Relaxed structures: amorphous Sn37Al30Ga20Zn13 oxide

A learned potential made each cell by melting and quenching, and DFT then relaxed it at 0 K.

A cell of the glass, with its volume free (Al12Ga8O63Sn14Zn5), relaxed in r2SCAN+rVV10:
102
Lattice="10.5746 0 0 0 10.5746 0 0 0 10.5746" pbc="T T T"
O 0.094 0.37 0.23
Al 10.374 9.081 0.173
Zn 6.28 0.882 0.437
O 9.717 7.361 0.373
Ga 4.8 3.395 0.473
Zn 2.3 1.683 0.817
O 3.591 7.496 0.821
O 6.932 7.812 0.846
O 9.651 2.98 0.989
O 6.61 3.247 1.044
Al 0.331 4.318 1.259
O 4.232 5.201 1.259
Sn 7.716 6.022 1.582
O 0.902 8.627 1.595
Sn 9.493 1.131 1.803
O 1.409 5.842 1.838
O 8.938 9.779 1.811
O 3.036 10.353 1.896
O 1.488 3.119 1.986
O 4.227 2.324 2.12
O 9.564 5.26 2.117
O 6.393 0.447 2.234
Al 3.113 6.291 2.174
Sn 10.422 7.046 2.375
Sn 7.141 9.124 2.454
Ga 4.632 0.386 2.85
Ga 3.011 3.479 2.989
O 6.798 5.076 2.995
O 8.365 7.447 2.983
O 5.144 8.93 2.965
O 0.496 0.674 3.067
Zn 6.74 3.129 3.064
Sn 1.559 9.48 3.211
O 8.457 2.04 3.311
O 2.803 7.63 3.694
O 3.156 5.17 3.751
O 0.119 8.213 4.045
Al 4.538 8.051 4.332
O 7.378 9.3 4.503
O 5.062 0.84 4.612
Ga 1.279 1.499 4.572
O 2.765 2.546 4.563
Zn 7.059 5.959 4.685
O 5.221 6.53 4.699
O 2.332 10.479 4.715
Al 2.09 6.191 4.82
O 5.576 3.523 4.913
O 0.521 5.554 4.948
Al 9.001 2.252 4.963
Ga 8.974 8.29 4.951
O 8.499 3.916 5.466
O 0.002 2.12 5.592
O 8.589 6.601 5.566
Ga 4.225 2.22 5.686
Al 4.583 5.258 5.776
O 4.671 9.084 5.752
O 7.768 1.472 5.946
Al 9.664 5.256 5.875
Sn 6.46 10.482 5.855
O 3.036 6.387 6.316
O 9.18 9.393 6.34
Ga 3.076 9.784 6.314
Sn 6.841 3.261 6.574
O 1.55 8.821 6.625
O 3.844 3.869 6.716
O 6.121 5.257 6.752
O 5.547 1.686 7.021
O 3.259 0.872 7.11
Al 10.479 9.148 7.398
O 9.89 4.935 7.607
O 6.382 9.916 7.839
O 0.125 7.407 7.978
Sn 2.205 7.517 8.043
O 0.13 0.13 8.143
O 1.565 3.04 8.054
Zn 1.691 1.11 8.334
O 7.331 3.795 8.429
O 7.886 7.003 8.444
O 3.614 8.967 8.409
Al 0.039 3.651 8.543
Sn 4.741 0.458 8.593
Sn 3.21 4.052 8.575
Ga 6.526 5.592 8.565
O 9.517 2.365 8.885
O 2.822 5.978 9.153
Sn 9.604 6.282 9.227
O 5.508 7.065 9.289
Al 9.506 0.614 9.371
Sn 6.927 8.557 9.406
O 5.008 4.666 9.463
O 8.91 9.415 9.471
O 5.377 1.955 9.736
O 1.389 8.648 9.747
O 2.936 0.569 9.835
O 0.186 4.727 10.006
Sn 8.076 3.149 10.213
O 5.351 9.787 10.241
O 3.027 3.222 10.344
O 7.991 5.242 10.321
Al 4.301 6.212 10.302
O 8.127 1.123 10.522
Sn 3.149 9.257 10.567

A cell of the glass, with its volume free (Al11Ga7O60Sn14Zn5), relaxed in r2SCAN+rVV10:
97
Lattice="10.504 0 0 0 10.504 0 0 0 10.504" pbc="T T T"
O 7.195 6.805 0.302
Al 8.615 7.942 0.265
Sn 2.336 9.586 0.567
Ga 9.934 1.297 0.708
O 2.253 4.868 0.744
O 3.792 2.436 0.92
O 0.192 2.985 0.963
Zn 5.826 9.117 1.126
O 7.791 9.26 1.079
O 10.007 7.477 1.205
O 2.798 7.732 1.254
O 0.593 10.446 1.348
O 5.429 0.535 1.414
Zn 6.95 2.551 1.567
Ga 7.257 5.779 1.838
O 8.55 1.448 1.944
O 8.05 4.116 2.133
O 5.585 5.206 2.346
O 2.864 10.168 2.435
Ga 9.76 3.636 2.475
Ga 8.183 10.26 2.533
Al 2.185 4.669 2.556
O 0.424 5.128 2.65
Sn 4.037 1.505 2.664
O 5.247 8.197 2.795
Sn 10.179 7.057 3.071
Sn 3.303 7.768 3.134
O 2.51 3.018 3.239
Al 0.899 9.991 3.16
O 8.085 6.725 3.266
O 5.822 2.527 3.42
O 1.31 8.254 3.438
O 3.046 5.846 3.572
O 9.644 9.659 3.55
O 6.851 10.165 3.809
O 10.128 2.557 3.917
Sn 5.846 4.438 4.123
O 1.471 0.432 4.537
O 4.335 0.773 4.473
Ga 1.384 2.285 4.548
Sn 6.12 8.479 4.643
O 9.978 6.424 4.915
O 7.699 4.529 5.007
O 3.775 8.253 5.05
Al 6.065 1.009 5.054
O 5.899 6.475 5.062
O 7.819 1.389 5.238
Al 8.171 6.32 5.161
Zn 8.776 10.102 5.251
Zn 3.068 10.196 5.464
Sn 8.898 2.961 5.609
O 4.475 4.448 5.595
O 7.933 8.062 5.588
O 0.121 4.058 5.891
Sn 3.976 6.407 5.997
O 2.357 2.63 6.145
O 5.858 9.901 6.096
O 5.549 2.212 6.368
O 10.283 1.73 6.533
Al 3.991 3.062 6.597
O 2.328 5.699 6.709
Sn 0.379 5.913 6.675
O 8.741 6.122 7.109
O 8.855 9.873 7.13
Al 0.956 2.984 7.222
O 0.207 7.825 7.157
O 3.413 10.28 7.341
Al 8.653 8.103 7.476
O 8.141 3.121 7.61
O 4.6 7.416 7.587
Sn 5.266 9.467 7.997
Sn 9.873 0.67 8.156
O 6.98 8.165 8.183
Sn 6.231 2.748 8.283
O 4.204 3.222 8.349
O 0.402 4.312 8.256
Ga 8.359 4.84 8.439
Al 2.315 0.432 8.516
O 1.323 1.868 8.542
O 6.502 4.979 8.466
O 0.807 9.97 8.805
O 5.748 0.764 8.869
Al 0.633 8.119 8.856
Sn 5.853 6.788 9.175
O 9.359 8.162 9.217
O 2.355 8.392 9.444
O 1.022 6.429 9.515
O 8.946 1.271 9.713
O 5.08 8.62 9.901
O 3.309 0.411 9.97
O 4.325 5.829 9.998
O 9.014 4.949 10.121
Sn 0.445 4.641 10.235
Ga 2.73 6.661 10.234
O 6.051 2.8 10.326
Zn 4.148 3.98 10.349
Al 4.873 1.306 10.407

A cell of the glass, with its volume free (Al12Ga8O63Sn14Zn5), relaxed in r2SCAN+rVV10:
102
Lattice="10.6149 0 0 0 10.6149 0 0 0 10.6149" pbc="T T T"
Sn 9.341 6.339 0.011
O 1.971 8.1 0.127
O 6.183 2.99 0.214
O 3.129 4.362 0.368
Zn 2.568 6.234 0.434
O 3.85 10.402 0.395
Sn 7.542 1.496 0.474
Al 10.132 3.333 0.467
O 7.743 7.692 0.716
Al 0.348 8.536 0.785
O 0.87 10.275 0.814
Sn 5.632 7.051 1.075
Ga 7.013 4.337 1.25
O 8.858 4.78 1.323
O 0.262 6.735 1.347
Al 2.525 10.609 1.408
O 0.739 3.991 1.608
O 9.435 2.189 1.808
O 3.807 6.827 1.911
Sn 2.661 3.427 2.088
O 5.909 8.766 2.124
O 9.674 8.965 2.074
O 7.38 0.334 2.159
Zn 10.137 0.41 2.194
O 2.108 1.525 2.341
Ga 7.831 9.022 2.31
O 6.362 5.638 2.411
O 7.206 2.962 2.657
O 4.498 3.437 2.742
Sn 0.242 5.439 2.912
O 3.076 9.855 2.964
O 2.198 5.06 3.227
Al 4.72 9.309 3.34
Al 8.907 3.141 3.428
Sn 5.971 4.087 3.922
Sn 3.394 6.429 3.942
O 0.277 10.356 3.854
O 9.717 6.629 3.974
Sn 7.19 0.777 4.198
O 10.482 3.85 4.196
Zn 10.381 8.498 4.172
O 7.82 9.41 4.159
Sn 1.999 0.533 4.252
O 5.304 0.029 4.374
O 8.925 1.705 4.444
O 1.747 7.54 4.42
O 4.693 7.904 4.372
O 7.937 4.366 4.5
O 3.2 1.862 5.006
O 4.923 5.447 4.964
O 6.006 2.377 5.186
Ga 8.714 5.82 5.329
O 7.313 6.994 5.486
Al 4.669 1.204 5.574
Al 5.507 7.047 5.8
O 0.788 1.505 5.877
O 2.258 5.132 5.889
O 2.273 9.944 5.962
Ga 2.155 8.087 6.135
O 9.744 8.476 6.135
Ga 9.488 1.224 6.208
Sn 0.735 3.836 6.167
Sn 7.74 8.889 6.163
O 7.851 0.339 6.28
O 3.688 7.183 6.64
O 9.844 5.242 6.731
O 5.795 8.791 6.693
Al 1.401 0.333 7.123
O 4.893 1.103 7.33
O 9.873 2.719 7.25
Zn 5.881 2.699 7.399
O 5.751 6.495 7.521
Ga 3.174 5.26 7.577
O 7.211 3.923 7.687
O 1.197 8.071 7.77
O 1.853 3.833 7.95
Al 10.1 8.645 7.939
O 10.473 10.46 7.893
Al 4.895 7.949 8.058
O 8.275 8.687 8.137
Sn 9.066 4.139 8.387
O 4.661 4.19 8.368
O 2.307 0.864 8.466
O 3.656 9.15 8.495
Ga 6.343 5.3 8.654
O 3.185 6.468 9.049
O 8.099 5.833 9.147
Al 2.392 8.047 9.078
Sn 4.256 0.376 9.194
Ga 2.111 2.582 9.239
O 6.308 0.305 9.743
Zn 10.504 0.541 9.778
O 10.401 4.77 9.796
O 5.692 8.054 9.764
O 10.068 8.11 9.823
Sn 7.389 9.178 9.806
O 3.817 2.242 9.919
O 8.717 2.777 9.983
Al 4.642 3.786 10.185
O 0.682 2.205 10.28
O 5.735 5.352 10.491
O 8.746 10.551 10.479

A cell of the glass, with its volume free (Al11Ga7O60Sn14Zn5), relaxed in r2SCAN+rVV10:
97
Lattice="10.4613 0 0 0 10.4613 0 0 0 10.4613" pbc="T T T"
O 7.891 5.653 0.197
O 5.883 7.682 0.2
O 2.716 6.621 0.314
O 0.681 4.161 0.356
Ga 6.662 4.331 0.481
O 0.067 6.527 0.639
O 8.683 8.667 0.629
O 0.644 9.46 1.063
O 5.87 10.42 1.052
Sn 9.776 2.683 1.182
O 5.042 4.805 1.175
Zn 4.637 6.68 1.265
Al 1.457 5.701 1.383
O 6.965 2.822 1.495
Zn 3.611 3.449 1.519
Al 7.222 1.052 1.577
O 3.288 9.4 1.557
Sn 1.792 0.54 1.729
O 3.535 1.524 1.9
Sn 10.031 7.921 1.994
Al 4.614 0.18 2.286
O 8.843 1.014 2.364
O 0.897 2.195 2.389
O 9.335 4.128 2.371
O 2.302 4.635 2.53
O 1.335 7.188 2.732
O 6.137 1.06 3.124
O 8.878 6.596 3.069
O 3.98 6.807 3.245
Zn 6.296 3.118 3.348
Sn 2.793 8.417 3.496
O 9.53 9.086 3.647
O 1.621 10.164 3.595
O 4.535 3.873 3.807
Al 3.369 5.239 3.794
Al 8.974 4.89 3.873
O 6.581 8.65 3.94
O 4.239 9.922 3.918
Al 9.239 0.362 3.955
Ga 0.951 2.859 4.073
O 7.739 3.66 4.515
Sn 8.193 7.796 4.526
O 0.098 4.376 4.723
O 10.103 1.687 4.759
Sn 6.081 10.382 4.802
O 2.41 2.067 4.971
Ga 2.266 0.181 5.356
O 8.133 0.176 5.377
O 8.281 5.926 5.358
O 2.685 4.825 5.499
O 2.381 8.535 5.539
Sn 4.016 3.173 5.647
O 5.38 1.663 5.671
O 5.484 4.469 6.302
O 0.625 10.328 6.339
Sn 7.485 4.174 6.443
O 0.104 6.739 6.402
O 8.546 8.247 6.488
Sn 0.793 4.773 6.572
O 4.899 7.479 6.636
Sn 9.776 1.444 6.721
O 6.04 9.953 6.769
O 3.498 10.378 6.769
Al 8.778 6.531 7.13
Sn 0.822 8.448 7.052
Al 3.733 8.61 7.166
Al 7.71 9.609 7.246
Al 4.9 0.917 7.285
O 7.964 2.375 7.251
Al 5.383 5.996 7.263
O 0.714 2.739 7.369
O 9.323 4.742 7.397
O 3.917 2.482 7.55
O 7.098 5.896 7.622
O 2.432 7.527 7.861
O 8.986 0.158 8.064
O 1.272 5.069 8.504
O 4.303 5.357 8.527
O 5.817 0.934 8.841
O 9.208 6.958 8.824
O 7.259 8.844 8.809
Ga 4.464 3.519 8.978
Ga 2.713 6.103 8.997
O 0.722 9.139 8.965
O 3.905 9.13 9.013
Ga 7.458 2.061 9.082
Zn 1.414 2.902 9.28
O 6.28 3.526 9.273
Sn 9.71 5.196 9.713
Sn 5.653 9.524 9.782
O 8.914 3.256 9.855
Ga 7.684 7.406 10.02
Sn 9.726 10.096 9.993
O 3.123 3.153 10.107
Zn 2.327 8.656 10.206
O 8.108 0.875 10.417
O 0.509 1.314 10.449

A cell of the glass, with its volume free (Al12Ga8O63Sn14Zn5), relaxed in r2SCAN+rVV10:
102
Lattice="10.5584 0 0 0 10.5584 0 0 0 10.5584" pbc="T T T"
O 10.502 1.844 0.024
Al 2.035 6.486 0.165
Sn 8.658 9.01 0.19
Al 6.498 3.018 0.412
Al 8.376 5.56 0.39
O 4.526 9.165 0.355
O 1.976 10.418 0.366
O 4.859 3.643 0.603
O 3.737 6.55 0.679
O 6.67 1.351 0.849
Ga 1.677 1.695 0.812
Ga 1.295 8.849 1.129
Zn 9.581 3.069 1.334
O 2.339 3.45 1.279
O 7.717 3.956 1.351
O 10.119 9.511 1.475
O 1.086 6.929 1.649
O 5.899 7.199 1.904
O 7.553 9.344 1.887
O 3.76 1.166 1.958
O 8.729 6.273 2.022
Al 4.326 6.516 2.325
Ga 7.326 0.684 2.364
Sn 4.008 3.135 2.388
O 1.026 1.379 2.718
O 9.083 1.331 2.774
O 0.03 4.146 2.944
Al 10.455 10.514 2.915
Sn 7.517 7.59 3.037
O 1.532 9.482 3.017
O 4.444 4.936 3.107
O 5.848 2.799 3.238
Zn 7.178 4.259 3.171
Sn 10.384 6.176 3.221
Sn 3.004 0.608 3.741
O 3.446 6.954 3.747
O 4.078 9.44 3.714
Al 0.952 2.868 3.76
O 2.719 2.739 4.017
O 9.244 7.686 4.112
O 7.001 0.687 4.227
O 7.05 5.857 4.17
O 1.089 6.992 4.529
O 9.84 10.125 4.538
Sn 2.473 8.458 4.578
O 6.929 8.456 4.724
Zn 5.622 9.822 4.791
Ga 3.937 5.429 4.886
Sn 8.838 1.244 5.037
O 7.972 3.186 4.973
O 4.568 0.995 5.204
Sn 5.918 2.445 5.205
O 0.193 2.206 5.286
O 9.868 5.318 5.431
O 2.307 10.277 5.523
Al 9.063 8.824 5.646
O 4.779 3.952 5.854
O 2.422 5.008 5.942
O 4.775 6.723 5.949
Sn 6.698 6.752 5.932
Al 8.682 4.318 6.235
Sn 0.871 6.269 6.376
O 8.347 10.346 6.491
O 2.305 7.796 6.747
O 2.833 1.941 6.847
O 10.425 8.311 6.81
O 5.291 9.502 6.791
Ga 3.83 0.368 6.915
O 6.754 1.806 6.914
Al 1.062 2.031 6.89
O 7.999 7.84 6.905
Ga 3.25 3.736 7.116
O 7.233 5.131 7.077
Zn 4.117 7.938 7.404
O 9.171 3.218 7.502
O 0.489 0.673 7.834
O 1.26 3.527 7.786
Sn 6.82 10.363 7.919
O 10.531 5.978 8.099
Al 7.736 2.541 8.191
Sn 1.126 9.149 8.159
Zn 9.073 7.22 8.311
O 2.996 9.863 8.305
O 5.134 0.751 8.629
O 4.211 4.222 8.624
O 5.155 6.883 8.579
Ga 5.928 5.07 8.664
O 8.224 1.044 8.977
Ga 0.345 4.44 9.07
Al 9.966 0.849 9.224
O 6.815 3.472 9.295
O 9.968 9.633 9.357
O 7.033 9.014 9.511
O 2.915 1.998 9.859
O 1.977 4.989 9.867
O 1.559 7.978 9.87
Sn 3.826 0.206 10.069
Al 3.31 3.742 10.163
O 6.745 5.897 10.225
O 9.015 7.147 10.215
O 9.657 4.471 10.385
Sn 5.548 7.583 10.408

A cell of the glass, with its volume free (Al11Ga7O62Sn15Zn5), relaxed in r2SCAN+rVV10:
100
Lattice="10.5796 0 0 0 10.5796 0 0 0 10.5796" pbc="T T T"
Al 0.361 5.223 0.088
O 2.249 9.621 0.119
O 2.432 7.024 0.525
Ga 6.239 10.027 0.486
Al 1.149 0.541 0.579
Sn 8.485 1.469 0.557
O 10.401 1.879 0.782
Sn 5.475 4.119 0.775
O 8.022 10.142 0.793
O 10.073 6.567 0.864
Sn 0.778 8.162 0.894
Zn 3.758 8.528 0.927
O 6.744 5.755 1.036
O 1.384 4.373 1.169
O 2.045 1.594 1.663
O 0.307 9.895 1.803
Al 0.708 2.933 1.905
Zn 2.773 5.693 1.86
O 5.173 0.029 1.97
O 9.302 4.078 2.146
O 6.406 3.152 2.239
Sn 8.732 6.002 2.223
O 4.556 5.053 2.45
O 7.594 7.612 2.575
O 4.668 7.747 2.62
O 8.193 1.591 2.67
Ga 5.974 6.443 2.691
O 1.04 7.616 2.912
O 2.75 9.679 3.065
Sn 6.126 1.358 3.188
Al 7.974 3.371 3.234
O 4.118 2.412 3.307
Al 0.876 9.313 3.471
Sn 2.547 1.152 3.566
O 1.064 2.73 3.622
O 7.328 5.224 3.654
O 2.284 5.324 3.71
Sn 4.621 9.332 3.824
Zn 8.035 8.922 3.929
O 9.796 6.268 4.07
Sn 3.777 4.126 4.239
O 6.497 10.086 4.162
Al 1.018 6.336 4.306
O 0.995 0.198 4.476
O 6.694 2.627 4.651
O 9.857 9.033 4.679
O 9.097 3.602 4.843
O 4.026 0.46 4.929
Ga 0.608 3.172 5.312
O 4.932 5.27 5.302
Sn 8.366 5.748 5.382
O 1.398 7.555 5.541
O 7.504 7.586 5.491
O 4.66 8.229 5.526
O 2.672 3.141 5.701
Ga 10.243 0.141 5.813
O 0.692 4.945 5.854
Al 10.401 8.054 6.132
O 8.465 0.592 6.246
Sn 7.966 2.531 6.159
O 0.279 1.753 6.527
Zn 3.008 8.149 6.494
Al 4.151 0.505 6.716
O 7.283 4.773 6.738
Sn 6.288 8.538 6.771
O 9.646 6.653 7.02
O 5.729 10.401 7.091
Sn 5.289 5.252 7.211
O 0.11 9.433 7.16
O 2.811 10.08 7.182
Al 2.839 3.288 7.479
O 9.28 3.436 7.568
O 4.06 2.021 7.692
O 6.877 2.187 7.764
Sn 0.205 4.977 7.788
O 3.391 4.958 7.877
O 5.507 7.084 7.942
O 7.732 9.067 8.101
Ga 7.524 0.374 8.172
Al 10.576 1.91 8.35
O 1.264 3.262 8.268
O 2.731 7.775 8.382
Sn 1.593 9.488 8.662
O 5.884 4.244 8.838
Sn 7.908 4.254 8.922
Zn 8.964 7.824 8.903
O 9.047 1.193 9.071
Ga 5.396 2.218 9.055
O 7.743 6.321 9.25
O 1.048 0.759 9.311
O 1.277 5.793 9.261
Al 2.989 6.285 9.317
O 6.233 0.64 9.647
O 9.766 4.553 9.608
O 0.036 8.483 9.63
Ga 6.067 6.835 9.927
O 4.479 5.852 10.262
O 4.396 2.762 10.502
O 7.43 3.097 10.484
O 5.463 8.466 10.54
